Relaxed structures: Tc3Ag on amorphous Al2O3

The learned potential PET-MAD made the oxide and the electrode by melting and quenching. DFT then relaxed the atoms toward forces of 0.1 eV/Å.

A periodic stack of oxide and electrode (Ag20Al58O87Tc61), relaxed in r2SCAN:
226
Lattice="10.5 0 0 0 10.5 0 0 0 28.6532" pbc="T T T"
Al 1.777 8.691 0.039
Al 1.224 5.686 0.076
O 7.617 1.831 0.237
O 3.178 9.633 0.197
Al 0.263 2.484 0.437
O 10.052 6.054 0.404
O 5.209 6.112 0.469
O 7.686 7.759 0.48
Al 7.168 9.528 0.561
Al 3.428 0.702 0.811
O 2.021 1.86 0.757
O 7.762 5.255 0.759
O 10.107 0.795 1.247
O 9.368 3.321 1.29
Al 3.942 5.172 1.261
Al 6.335 7.074 1.4
O 0.828 8.506 1.423
O 2.329 5.805 1.561
O 5.774 8.708 1.617
Al 9.24 5.049 1.847
O 7.425 0.011 2.046
Al 8.046 1.729 2.001
O 4.616 0.72 2.131
O 6.701 2.795 2.6
O 4.613 4.351 2.626
Al 5.718 9.899 2.89
Al 10.171 0.361 2.95
O 10.44 5.665 3.018
O 6.221 6.369 3.013
Al 0.902 8.72 3.078
Al 6.483 4.516 3.219
Al 1.652 5.861 3.173
Al 5.295 1.911 3.273
O 8.237 4.872 3.446
O 9.209 1.698 3.501
O 9.687 9.214 3.538
O 1.333 10.431 3.532
O 1.668 7.445 3.981
O 2.147 4.461 4.064
O 6.092 0.598 4.21
O 4.866 8.761 4.178
O 3.968 2.393 4.269
Al 3.96 4.203 4.373
Al 5.428 7.077 4.408
Al 9.469 5.516 4.544
O 5.863 4.072 4.832
O 4.098 5.992 4.836
Al 9.53 2.388 5.145
Al 9.443 8.804 5.243
Al 1.418 0.219 5.332
O 10.17 4.092 5.377
O 9.806 7.056 5.39
O 0.521 1.644 5.62
Al 1.47 4.183 5.713
O 3.127 0.313 5.81
O 6.509 7.154 5.802
Al 1.287 7.534 5.777
Al 4.148 9.344 5.768
Al 6.754 0.622 5.857
O 7.944 2.064 5.863
O 0.593 9.207 5.876
Al 3.842 1.981 6.014
O 8.081 9.624 5.982
Al 6.672 3.309 6.232
O 3.015 3.527 6.279
O 3.051 8.039 6.275
O 1.711 5.883 6.37
O 5.55 1.931 6.522
Al 3.471 6.296 6.493
O 5.664 9.756 6.606
Al 6.943 8.555 6.851
O 7.333 4.59 7.135
Al 6.481 6.051 7.341
O 4.754 5.931 7.541
O 7.248 7.449 8.166
Ag 5.682 0.665 9.042
Ag 3.668 2.604 9.142
Ag 4.848 8.174 9.258
Ag 3.015 10.358 9.335
Ag 3.78 5.418 9.591
Ag 8.245 1.515 9.675
Ag 9.037 4.769 9.941
Ag 1.113 3.566 9.955
Ag 6.294 3.763 10.001
Tc 7.456 7.224 10.341
Ag 9.126 9.389 10.421
Tc 2.801 7.798 10.88
Tc 6.12 9.47 11.245
Tc 1.195 9.546 11.341
Tc 2.422 1.724 11.513
Tc 10.498 1.269 11.571
Tc 5.793 6.246 11.557
Tc 5.719 1.499 11.695
Tc 3.851 3.725 11.719
Tc 2.002 5.644 11.727
Tc 8.278 2.987 12.004
Tc 10.346 7.097 12.05
Tc 3.69 9.942 12.065
Tc 7.993 0.453 12.323
Tc 10.42 4.228 12.419
Tc 8.229 5.679 12.489
Tc 6.02 3.989 12.845
Tc 7.573 8.113 12.822
Tc 4.76 7.859 13.079
Tc 2.086 8.044 13.3
Tc 10.092 9.364 13.366
Tc 4.112 1.573 13.608
Tc 3.636 5.635 13.585
Tc 1.654 0.482 13.675
Tc 1.885 3.246 13.671
Tc 5.876 10.152 13.753
Tc 9.783 1.874 13.907
Tc 7.052 2.027 14.212
Tc 0.777 5.781 14.262
Tc 6.389 6.004 14.444
Tc 8.73 4.335 14.579
Tc 9.127 7.197 14.721
Tc 4.502 3.637 14.804
Tc 8.164 10.029 14.891
Tc 3.553 9.915 15.155
Tc 3.476 7.355 15.507
Tc 0.942 8.338 15.484
Tc 6.005 8.341 15.532
Tc 0.16 0.313 15.816
Tc 0.254 3.212 15.825
Tc 2.433 1.867 15.898
Tc 2.5 4.768 15.951
Tc 5.65 0.901 16.154
Tc 6.604 3.66 16.233
Tc 8.556 1.665 16.556
Tc 7.818 6.173 16.6
Tc 0.159 5.82 16.747
Tc 5.001 5.799 16.943
Tc 9.299 8.599 16.959
Tc 4.292 3.242 17.39
Tc 8.889 4.053 17.43
Tc 4.408 8.897 17.438
Tc 7.264 9.978 17.397
Tc 1.658 9.567 17.512
Tc 3.605 0.696 17.716
Tc 2.524 6.676 17.713
Tc 0.661 1.612 17.985
Tc 1.657 3.855 18.074
Tc 6.641 7.714 18.137
Ag 6.217 1.831 18.721
Ag 6.515 4.671 18.959
Tc 3.586 4.86 19.137
Ag 8.879 6.223 19.197
Ag 8.776 1.32 19.36
Tc 4.798 7.165 19.391
Ag 0.705 7.8 19.393
Ag 8.656 9.089 19.679
Ag 10.104 3.71 19.901
Ag 3.146 9.36 19.938
Ag 2.804 1.962 19.978
Ag 0.634 0.013 20.188
O 0.693 6.072 21.111
Al 5.371 5.19 21.194
O 3.614 4.794 21.29
O 8.463 7.209 21.533
O 5.372 7.022 21.663
O 4.389 1.353 21.763
Al 2.143 5.523 21.897
Al 9.879 6.461 22.166
Al 7.002 7.635 22.297
O 6.45 4.622 22.386
Al 5.331 0.023 22.503
O 6.501 9.258 22.501
O 2.714 6.918 22.907
Al 4.254 7.727 22.904
O 9.346 4.895 23.008
Al 4.446 2.331 23.212
O 3.953 9.453 23.241
O 1.501 4.808 23.421
Al 7.675 4.731 23.535
O 10.482 7.315 23.606
O 5.902 1.29 23.681
O 4.414 3.818 24.054
O 7.634 6.63 24.113
Al 0.02 4.42 24.242
O 3.218 1.475 24.316
Al 1.543 6.521 24.304
O 5.073 6.969 24.283
Al 2.966 10.078 24.543
O 7.851 3.378 24.651
Al 4.431 5.342 24.793
O 1.262 0.168 24.927
Al 6.921 1.938 24.91
O 0.107 2.808 24.96
Al 9.27 7.003 25.047
Al 1.601 1.908 25.077
O 2.051 8.286 25.321
O 0.068 5.769 25.432
O 2.878 5.855 25.478
O 9.468 8.807 25.502
Al 6.456 7.057 25.566
O 8.261 0.997 25.688
Al 0.627 9.28 25.775
O 6.616 8.906 25.86
O 3.942 10.287 26.028
O 5.658 5.446 26.125
Al 4.039 1.552 26.212
O 5.751 1.92 26.231
Al 9.285 2.488 26.202
Al 8.119 9.766 26.199
O 2.518 2.456 26.463
Al 3.017 7.254 26.489
O 8.122 6.759 26.557
O 4.594 7.738 26.93
Al 5.168 9.352 26.893
O 8.798 3.82 27.164
O 10.294 1.648 27.508
O 0.711 9.537 27.521
Al 5.295 4.96 27.744
O 1.953 7.084 27.882
O 8.506 9.831 27.932
Al 6.025 1.75 28.04
Al 2.666 2.996 28.143
O 5.989 10.36 28.08
O 4.176 1.739 28.159
O 6.155 3.572 28.226
Al 8.534 6.486 28.242
Al 10.008 0.086 28.287
O 3.66 4.442 28.298
O 1.146 3.951 28.445
Al 7.902 3.599 28.597

A periodic stack of oxide and electrode (Ag20Al58O87Tc61), relaxed in r2SCAN:
226
Lattice="10.5 0 0 0 10.5 0 0 0 28.1331" pbc="T T T"
O 9.299 0.724 0.021
O 6.58 2.365 0.205
O 6.2 7.419 0.342
O 1.602 9.657 0.255
O 1.761 1.611 0.508
Al 1.568 7.737 0.536
Al 7.659 1.067 0.799
O 3.456 7.774 0.759
Al 10.278 9.798 0.752
O 4.508 3.494 1.033
Al 6.302 4.128 1.022
O 10.099 3.002 1.261
Al 0.768 4.477 1.291
O 1.6 6.177 1.419
O 0.018 8.161 1.528
Al 1.951 0.487 1.875
O 9.759 5.271 1.972
Al 6.576 7.176 2.085
O 5.945 5.552 2.18
O 0.244 0.23 2.359
O 7.968 0.647 2.421
O 7.29 3.612 2.4
Al 9.019 3.728 2.43
Al 3.853 8.2 2.418
Al 3.5 3.246 2.474
Al 9.899 6.901 2.594
O 2.002 4.158 2.662
O 2.994 9.676 2.811
O 3.017 1.601 2.925
O 8.156 7.283 2.943
O 5.555 8.433 2.907
Al 2.058 5.887 3.074
Al 9.39 0.901 3.357
O 3.471 6.819 3.479
O 9.394 2.666 3.801
O 4.504 3.837 3.819
Al 6.294 4.532 3.754
O 0.652 6.552 3.902
Al 3.541 0.358 4.049
O 5.278 0.368 4.524
O 8.327 5.084 4.488
Al 5.793 9.159 4.578
O 6.088 6.161 4.721
Al 7.834 6.799 4.739
O 9.231 0.165 4.97
O 6.72 3.167 4.991
Al 4.403 6.638 5.042
Al 8.465 3.469 5.106
O 7.27 8.564 5.23
Al 3.64 3.803 5.406
O 2.056 3.022 5.489
O 4.42 8.388 5.48
O 2.7 0.098 5.589
Al 5.894 1.741 5.64
O 9.381 7.439 5.595
Al 0.529 6.701 5.701
Al 8.867 9.115 5.824
O 3.599 5.423 5.917
O 4.319 2.333 6.226
O 1.7 7.876 6.26
O 9.394 2.728 6.407
Al 0.609 3.367 6.524
O 0.411 5.107 6.454
Al 2.993 9.006 6.512
Al 8.827 1.014 6.621
Al 2.639 1.6 6.584
O 7.083 1.11 6.695
O 9.183 9.931 7.339
O 1.156 1.95 7.481
Ag 4.403 0.119 8.536
Ag 10.321 5.974 8.543
Ag 7.68 7.065 8.77
Ag 2.244 7.341 8.898
Ag 10.483 8.99 9.081
Ag 7.244 1.884 9.202
Ag 5.003 7.979 9.164
Ag 9.992 1.238 9.412
Ag 2.285 1.89 9.498
Ag 8.121 4.462 9.544
Ag 7.352 9.709 9.477
Ag 3.039 4.71 9.579
Ag 0.372 3.864 10.227
Ag 5.595 5.434 10.233
Ag 4.821 2.35 10.376
Tc 2.621 9.74 10.389
Tc 9.574 7.018 10.902
Tc 3.479 7.22 11.429
Tc 5.184 9.766 11.388
Tc 8.788 2.51 11.485
Tc 7 7.563 11.491
Tc 9.251 9.696 11.606
Tc 1.001 0.636 11.806
Tc 0.971 8.319 11.821
Tc 2.589 3.021 11.988
Tc 1.732 5.505 11.973
Tc 8.988 5.162 12.131
Tc 6.665 1.152 12.154
Tc 6.558 3.699 12.22
Tc 4.337 5.151 12.811
Tc 3.043 9.688 12.787
Tc 7.271 9.393 13.091
Tc 0.344 3.165 13.177
Tc 9.153 0.994 13.324
Tc 4.56 2.162 13.282
Tc 4.989 7.758 13.348
Tc 6.916 5.936 13.536
Tc 9.061 7.597 13.57
Tc 0.297 5.835 13.907
Tc 0.395 9.644 13.948
Tc 2.086 1.449 14.029
Tc 2.438 7.36 13.962
Tc 8.449 3.643 14.149
Tc 5.121 10.19 14.222
Tc 2.723 4.127 14.415
Tc 5.872 3.739 14.776
Tc 7.011 1.338 14.862
Tc 4.706 5.93 15.325
Tc 6.935 7.934 15.26
Tc 8.644 9.761 15.348
Tc 2.481 9.858 15.434
Tc 10.108 1.696 15.568
Tc 4.275 1.566 15.79
Tc 0.153 4.195 15.807
Tc 8.425 5.854 15.848
Tc 0.14 7.664 15.803
Tc 4.294 8.283 16.075
Tc 2.16 6.04 16.224
Tc 7.961 3.176 16.497
Tc 1.896 2.059 16.576
Tc 6.061 10.195 16.614
Tc 3.809 3.848 16.801
Tc 0.372 10.049 16.933
Tc 6.144 4.763 17.312
Tc 8.59 0.81 17.407
Tc 8.83 8.256 17.443
Tc 6.4 7.222 17.561
Tc 3.487 10.421 17.672
Tc 2.094 8.201 17.854
Tc 1.545 4.215 18.013
Tc 3.992 6.303 17.958
Tc 10.425 6.303 18.028
Ag 5.893 2.041 18.148
Tc 9.877 3.197 18.12
Tc 8.419 5.127 18.389
Tc 4.535 8.442 18.923
Ag 1.009 1.252 19.062
Tc 0.263 8.684 19.128
Ag 7.095 9.582 19.091
Ag 4.116 3.973 19.477
Ag 2.017 6.294 19.922
Al 2.843 10.145 20.285
O 1.181 9.688 20.778
O 3.492 1.097 21.209
O 7.055 8.183 21.16
O 6.636 0.633 21.267
O 4.214 9.266 21.305
O 9.06 0.595 21.571
O 3.988 3.658 21.692
Al 7.897 9.652 21.712
O 0.986 1.655 21.751
Al 7.906 1.877 21.776
Al 4.979 0.388 21.851
O 8.885 3.377 21.949
Al 0.152 10.431 22.002
Al 2.674 2.443 22.052
O 4.832 6.615 22.06
Al 6.64 6.766 22.052
O 9.47 8.801 22.275
Al 0.049 3 22.407
O 6.635 4.937 22.405
Al 4.842 4.886 22.513
Al 3.82 7.991 22.508
O 1.498 4.012 22.558
O 2.143 7.852 22.811
O 5.137 0.808 23.532
O 7.371 2.186 23.465
O 7.395 9.69 23.521
Al 7.685 3.983 23.562
O 7.279 7.157 23.68
Al 8.636 8.339 23.761
O 0.569 10.226 23.77
O 3.03 2.427 23.883
Al 2.518 4.116 24.002
Al 1.067 8.484 24.018
O 10.413 2.41 24.119
O 4.628 8.478 24.086
O 4.104 4.937 24.163
Al 6.934 0.708 24.368
O 9.021 4.651 24.538
O 10.025 7.817 24.722
Al 6.153 7.904 24.847
Al 4.27 1.597 24.913
Al 10.365 0.858 24.959
Al 10.355 3.774 25.213
O 6.689 4.218 25.157
O 1.433 4.631 25.296
Al 3.527 9.148 25.338
O 8.662 0.429 25.382
O 2 8.471 25.465
O 3.218 0.349 25.691
Al 5.045 4.78 25.74
O 5.87 0.765 25.81
O 5.739 6.562 25.993
O 7.385 8.473 26.029
O 4.455 3.032 26.208
Al 8.106 4.49 26.288
O 0.784 1.239 26.419
Al 10.048 7.409 26.45
O 9.47 3.332 26.687
O 8.764 6.216 26.705
O 4.614 8.78 26.702
Al 8.319 9.914 26.807
Al 1.973 5.309 26.886
O 3.711 5.68 26.949
Al 7.159 6.796 27.119
O 1.038 6.814 27.186
Al 5.423 10.276 27.199
Al 2.282 0.57 27.264
O 9.636 8.872 27.362
Al 4.553 7.188 27.567
O 6.906 4.935 27.67
Al 0.124 2.3 27.841
Al 4.855 2.374 27.826
O 1.293 4.026 27.825
O 4.173 0.75 28.011
O 6.978 10.193 27.999

A periodic stack of oxide and electrode (Ag20Al58O87Tc61), relaxed in r2SCAN:
226
Lattice="10.5 0 0 0 10.5 0 0 0 28.5205" pbc="T T T"
O 7.968 7.987 0.053
O 0.12 0.447 0.271
O 5.311 7.112 0.347
O 5.522 10.293 0.337
Al 6.225 8.606 0.395
O 7.802 1.579 0.455
Al 6.023 5.557 0.562
Al 8.974 6.747 0.77
Al 1.631 1.065 1.235
Al 9.328 1.179 1.196
Al 2.954 5.694 1.155
O 4.508 4.682 1.258
Al 1.449 8.375 1.421
O 7.531 5.909 1.605
Al 6.629 0.578 1.698
O 10.485 7.28 1.684
O 2.647 2.397 1.906
O 2.771 7.304 2.072
O 6.648 9.217 2.104
O 5.569 1.899 2.18
Al 4.311 3.053 2.171
O 1.72 4.866 2.233
O 1.76 9.991 2.183
O 0.173 1.81 2.382
O 8.432 0.589 2.61
Al 0.564 6.029 2.914
O 9.556 5.178 3.201
Al 1.888 3.225 3.323
Al 7.819 5.568 3.273
Al 9.688 1.03 3.736
O 3.667 3.727 3.731
Al 6.547 8.603 3.738
Al 3.189 7.477 3.86
Al 1.857 10.364 3.919
O 5.081 7.601 4.015
O 7.474 4.021 4.097
O 7.667 7.126 4.115
O 1.226 7.032 4.195
O 2.299 1.515 4.341
O 2.941 9.136 4.527
O 0.159 10.248 4.536
Al 9.439 4.056 4.621
O 0.828 3.943 4.666
O 6.721 9.99 4.772
O 9.43 2.262 4.921
Al 3.798 4.549 5.247
O 3.435 6.232 5.155
Al 6.482 3.375 5.443
O 5.215 2.014 5.454
Al 3.444 1.772 5.69
O 5.474 4.861 5.736
Al 5.137 6.81 5.657
Al 8.25 6.844 5.814
O 8.931 5.225 5.878
Al 0.81 7.066 5.927
Al 6.378 0.655 5.991
O 9.653 7.882 6.011
Al 10.372 9.495 6.171
O 2.898 3.413 6.301
O 7.438 2.131 6.414
Al 3.09 9.213 6.355
Al 1.172 3.993 6.473
O 6.691 7.25 6.558
O 1.415 8.661 6.577
O 3.348 0.373 6.679
Al 9.211 1.936 6.698
O 4.394 8.112 6.738
O 1.137 5.676 6.867
O 9.65 0.273 7.081
O 10.467 3.014 7.325
O 6.335 10.133 7.433
Al 5.861 8.401 7.77
Ag 8.714 5.007 8.427
Ag 4.246 3.296 8.568
Ag 5.933 5.572 8.577
Ag 0.569 6.325 9.053
Ag 4.398 0.03 9.193
Tc 9.512 0.116 9.277
Ag 6.934 2.873 9.284
Tc 7.251 10.209 9.3
Ag 2.184 1.441 9.55
Tc 10.35 2.742 9.578
Tc 3.587 6.957 9.825
Tc 8.157 7.775 10.09
Tc 2.42 4.521 10.322
Tc 5.734 8.117 10.394
Tc 10.438 8.675 10.489
Tc 2.357 8.936 10.454
Tc 7.561 5.311 10.83
Tc 6.149 0.659 11.243
Tc 8.705 1.98 11.235
Tc 4.188 2.62 11.198
Tc 4.997 5.213 11.155
Tc 10.352 4.434 11.277
Tc 0.327 0.599 11.518
Tc 1.563 6.445 11.567
Tc 8.498 9.787 11.806
Tc 3.417 0.063 11.858
Tc 1.702 2.774 12.011
Tc 6.511 3.071 12.13
Tc 9.239 7.121 12.243
Tc 3.918 7.427 12.302
Tc 6.579 6.853 12.583
Tc 3.24 4.631 12.91
Tc 8.493 4.565 12.938
Ag 1.189 8.799 12.935
Tc 5.716 9.392 12.884
Tc 9.955 2.378 13.548
Tc 7.493 0.953 13.565
Tc 4.542 1.818 13.639
Tc 0.708 4.96 13.587
Tc 1.917 0.903 13.797
Tc 5.548 4.799 13.844
Tc 9.806 10.424 14.041
Tc 7.79 8.644 14.197
Tc 2.49 6.79 14.277
Tc 3.717 9.374 14.446
Tc 7.332 3.178 14.739
Tc 7.778 6.101 14.848
Tc 1.968 3.175 14.904
Tc 5.217 7.282 14.88
Ag 10.345 7.236 14.975
Tc 5.975 0.244 15.507
Tc 9.644 4.04 15.528
Tc 1.302 9.622 15.567
Tc 4.799 2.962 15.745
Tc 3.541 5.152 15.675
Tc 3.412 0.814 16.026
Tc 8.599 1.4 16.127
Tc 0.586 1.432 16.286
Tc 9.149 9.398 16.39
Tc 6.254 5.151 16.54
Tc 2.503 7.599 16.64
Tc 6.965 8.024 16.589
Tc 4.592 9.165 16.994
Tc 8.848 6.271 17.087
Ag 1.05 5.211 17.193
Tc 6.484 2.38 17.43
Tc 4.683 6.796 17.544
Tc 8.423 3.839 17.582
Ag 2.635 2.877 17.714
Tc 0.323 8.139 17.711
Tc 7.046 10.432 17.672
Tc 1.978 10.128 17.773
Ag 9.835 0.294 18.684
Ag 4.498 0.9 18.745
Ag 0.146 2.904 18.782
Ag 4.715 4.179 18.786
Ag 8.396 8.259 19.019
Ag 6.911 5.869 19.236
Ag 2.518 6.328 19.245
Ag 9.837 5.567 19.548
Ag 5.738 8.686 19.456
Al 7.964 9.495 21.228
O 9.028 0.481 21.368
O 9.707 8.633 21.374
O 6.276 5.643 21.639
O 2.488 6.349 21.601
O 1.949 9.577 21.632
O 4.167 0.916 21.831
Al 7.734 1.676 21.755
O 6.438 2.937 21.769
O 0.876 1.391 21.888
O 3.28 3.513 21.929
O 4.612 8.419 21.927
Al 0.096 10.108 21.888
O 6.74 0.174 21.981
O 9.033 5.629 21.974
Al 2.77 8.027 22.028
Al 2.458 0.715 22.205
Al 4.736 2.635 22.207
O 8.817 3.012 22.234
Al 7.545 4.492 22.178
Al 5.926 7.182 22.322
Al 9.087 7.34 22.335
O 7.453 8.101 22.394
Al 5.181 10.073 22.46
Al 2.365 4.852 22.553
Al 10.493 2.694 22.719
O 0.662 4.335 23.009
O 0.164 9.729 23.658
Al 9.696 5.284 23.796
O 10.038 7.066 23.82
O 2.459 7.803 23.772
O 2.475 0.784 23.986
O 4.829 2.458 23.996
O 7.763 4.954 23.954
O 5.438 6.945 24.055
O 3.193 5.104 24.197
O 4.971 10.048 24.196
O 10.392 2.048 24.367
Al 3.686 6.774 24.599
Al 0.801 8.142 24.589
Al 0.884 0.432 24.755
Al 3.999 1.083 24.879
Al 4.196 3.804 25.02
Al 6.564 5.813 24.954
O 9.927 4.742 25.553
O 5.378 4.829 25.693
Al 4.971 9.156 25.783
O 1.383 9.389 25.802
O 3.24 2.567 25.855
Al 10.145 2.884 25.945
O 1.162 6.818 25.951
O 7.751 6.478 26.131
O 3.809 7.77 26.093
O 4.163 0.102 26.387
O 0.667 1.183 26.438
O 9.42 9.158 26.63
O 8.555 3.064 26.748
O 6.404 8.839 26.689
Al 8.015 8.183 26.793
Al 8.468 4.949 26.871
Al 2.035 2.208 27.031
Al 0.732 5.421 27.012
Al 2.276 7.676 27.029
O 0.978 3.613 27.104
Al 0.371 9.91 27.254
O 5.511 2.253 27.534
Al 7.116 2.743 27.8
Al 4.548 0.891 27.905
O 7.046 4.538 28.029
O 9.684 5.712 27.999
O 2.205 6.077 28.091
O 1.524 8.746 28.238
O 2.752 1.209 28.295

A periodic stack of oxide and electrode (Ag20Al58O87Tc61), relaxed in r2SCAN:
226
Lattice="10.5 0 0 0 10.5 0 0 0 28.1103" pbc="T T T"
Al 4.039 2.101 0.038
O 7.627 3.085 0.23
O 8.63 5.705 0.192
O 8.041 0.414 0.376
Al 4.579 5.317 0.502
O 4.987 3.522 0.637
Al 7.396 7.003 0.705
O 3.296 8.68 0.728
O 5.572 6.725 0.777
O 2.849 5.379 0.94
Al 5.112 8.535 1.184
O 0.366 6.449 1.349
Al 1.782 7.691 1.257
O 4.068 0.939 1.385
Al 0.316 2.214 1.498
O 6.947 8.681 1.472
Al 2.479 10.344 1.48
Al 6.487 3.255 1.634
O 1.225 3.591 1.952
Al 8.121 0.749 2.057
O 1.583 1.192 2.215
O 1.206 9.179 2.162
O 8.124 6.728 2.345
O 6.554 1.606 2.365
O 9.371 1.964 2.493
Al 1.852 5.181 2.513
O 6.362 4.603 2.692
O 8.966 9.871 2.708
Al 9.795 6.349 2.764
O 4.806 9.414 2.757
O 2.376 6.926 2.854
Al 7.993 8.436 2.937
Al 5.035 0.732 2.985
Al 2.269 2.55 3.254
O 2.976 4.205 3.589
O 0.298 5.271 3.701
Al 0.142 9.278 3.652
O 3.76 1.657 3.915
O 9.619 7.781 3.866
O 4.911 7.016 4.005
Al 6.085 5.653 4.065
Al 9.844 1.708 4.18
Al 3.086 7.356 4.423
Al 5.442 8.847 4.395
O 5.938 0.187 4.522
O 0.953 2.345 4.482
O 7.2 8.401 4.516
O 10.134 0.076 4.79
O 1.371 8.595 5.006
O 8.424 2.199 5.115
Al 3.515 4.567 5.253
O 7.419 5.983 5.316
O 5.254 4.699 5.363
Al 0.649 5.294 5.428
Al 8.525 7.423 5.444
O 3.878 8.781 5.357
O 2.399 5.96 5.48
Al 6.83 1.237 5.673
Al 3.905 1.755 5.715
O 2.903 3.191 6.147
O 10.102 6.496 6.105
Al 2.498 9.512 6.169
O 2.516 0.753 6.268
Al 1.319 2.279 6.265
Al 9.348 0.012 6.444
O 5.457 2.022 6.362
O 0.226 3.855 6.381
O 9.319 8.749 6.484
Al 0.407 7.976 6.563
Al 9.149 2.962 6.667
Al 6.561 4.994 6.65
O 7.734 0.396 6.865
O 10.278 1.499 6.975
O 7.762 3.826 7.125
O 1.651 8.747 7.512
Ag 4.926 5.966 8.468
Ag 5.638 2.776 8.634
Ag 0.51 4.303 8.87
Ag 6.886 0.184 9.022
Ag 9.228 7.234 9.133
Ag 7.403 5.102 9.358
Ag 0.898 1.393 9.46
Tc 1.178 8.3 9.573
Ag 3.869 0.43 9.675
Ag 3.295 3.887 9.747
Ag 6.749 7.886 9.978
Ag 3.957 8.072 10.206
Ag 8.278 2.515 10.26
Tc 1.715 6.214 10.822
Tc 9.137 10.064 10.829
Tc 9.537 5.168 11.082
Ag 5.339 5.503 11.137
Ag 5.417 2.424 11.281
Tc 1.484 9.644 11.345
Tc 1.12 3.73 11.504
Tc 5.95 10.216 11.464
Tc 2.572 1.711 11.73
Tc 10.157 7.568 11.747
Tc 10.286 1.459 11.98
Tc 7.703 8.817 12.477
Tc 7.763 6.236 12.598
Tc 7.755 1.068 12.69
Tc 3.568 4.171 12.685
Tc 2.98 6.888 12.653
Tc 5.467 7.776 12.735
Tc 9.093 3.592 12.85
Tc 3.557 9.552 12.763
Tc 10.087 9.856 13.24
Tc 0.489 5.585 13.344
Tc 6.526 3.644 13.508
Tc 4.154 1.627 13.752
Tc 1.696 0.463 13.857
Tc 1.72 3.132 13.936
Tc 5.684 10.155 14.007
Tc 5.139 5.639 14.164
Tc 9.343 7.581 14.244
Tc 1.555 8.176 14.309
Tc 8.455 5.142 14.763
Ag 9.829 1.643 14.861
Tc 2.572 5.538 14.863
Tc 8.121 9.953 14.935
Tc 6.769 1.865 15.068
Tc 6.971 7.444 15.076
Tc 4.422 7.929 15.184
Tc 4.088 3.423 15.41
Tc 0.205 4.042 15.691
Tc 3.204 10.085 15.651
Tc 0.123 6.499 15.985
Tc 0.143 9.584 16.035
Tc 6.39 4.546 16.2
Tc 2.18 1.887 16.277
Tc 5.968 9.779 16.441
Tc 4.254 5.827 16.825
Tc 2.258 7.547 16.77
Tc 8.493 3.275 16.863
Tc 8.438 0.776 17.087
Tc 8.613 8.439 17.107
Tc 8.43 5.966 17.27
Tc 6.026 1.986 17.483
Tc 1.717 4.823 17.524
Tc 6.114 7.303 17.467
Tc 0.19 2.265 17.807
Tc 4.065 0.597 17.942
Tc 3.746 3.29 17.915
Tc 1.609 10.133 18.03
Tc 4.052 8.597 18.127
Tc 0.21 7.47 18.335
Tc 9.964 4.663 18.613
Tc 6.71 10.153 18.583
Ag 6.24 4.633 18.918
Tc 2.153 1.777 19.162
Ag 9.569 10.049 19.276
Ag 8.069 2.208 19.416
Ag 3.662 5.975 19.456
Ag 7.858 7.694 19.625
Tc 2.044 8.375 19.582
O 9.636 5.157 20.537
Al 10.286 6.807 20.884
O 2.375 1.146 21.226
O 7.008 4.569 21.427
O 10.123 0.273 21.498
O 1.681 8.561 21.635
Al 1.264 10.288 21.626
Al 8.778 4.136 21.66
O 9.002 7.717 21.759
O 7.924 2.436 22.002
Al 9.452 1.633 22.243
O 4.749 3.03 22.196
O 10.3 3.194 22.161
O 0.948 6.114 22.21
Al 3.287 2.066 22.355
O 6.342 7.396 22.549
Al 6.434 3.184 22.65
Al 0.932 4.395 22.748
Al 7.078 5.803 22.658
O 2.476 3.593 22.828
Al 7.855 8.425 22.875
Al 2.087 7.361 22.959
Al 4.049 4.403 23.239
O 8.714 5.297 23.15
O 3.581 6.136 23.251
O 3.623 8.577 23.326
O 7.267 9.946 23.375
O 1.466 10.495 23.499
O 5.907 4.837 23.644
Al 4.883 7.387 23.574
O 3.81 1.095 23.849
O 9.299 1.197 23.978
Al 3.072 10.014 24.096
O 6.407 2.084 24.228
Al 9.848 6.344 24.295
Al 7.606 0.754 24.412
O 0.42 4.8 24.386
O 8.372 7.551 24.352
O 0.945 7.599 24.468
Al 0.328 0.722 24.626
Al 4.798 2.035 25.017
O 4.255 3.717 24.953
O 5.621 6.987 25.141
O 0.924 2.195 25.475
Al 5.219 5.216 25.546
Al 0.081 3.772 25.735
O 2.966 9.326 25.744
Al 7.509 6.914 25.785
O 9.318 6.104 26.029
Al 1.248 8.609 25.966
O 0.464 10.234 26.05
O 7.69 0.5 26.174
O 8.977 3.219 26.264
O 6.796 5.233 26.377
O 4.512 1.24 26.608
O 3.993 5.271 26.904
Al 1.256 1.344 27.028
O 0.767 4.768 27.092
Al 8.085 4.427 27.216
O 7.625 7.996 27.212
Al 3.814 9.978 27.168
Al 8.532 1.74 27.362
O 0.998 7.656 27.445
Al 2.437 4.531 27.521
Al 7.179 9.729 27.486
O 2.494 2.767 27.598
Al 10.301 6.25 27.618
O 5.416 9.488 27.711
O 2.319 0.226 27.841
O 10.318 1.756 27.995
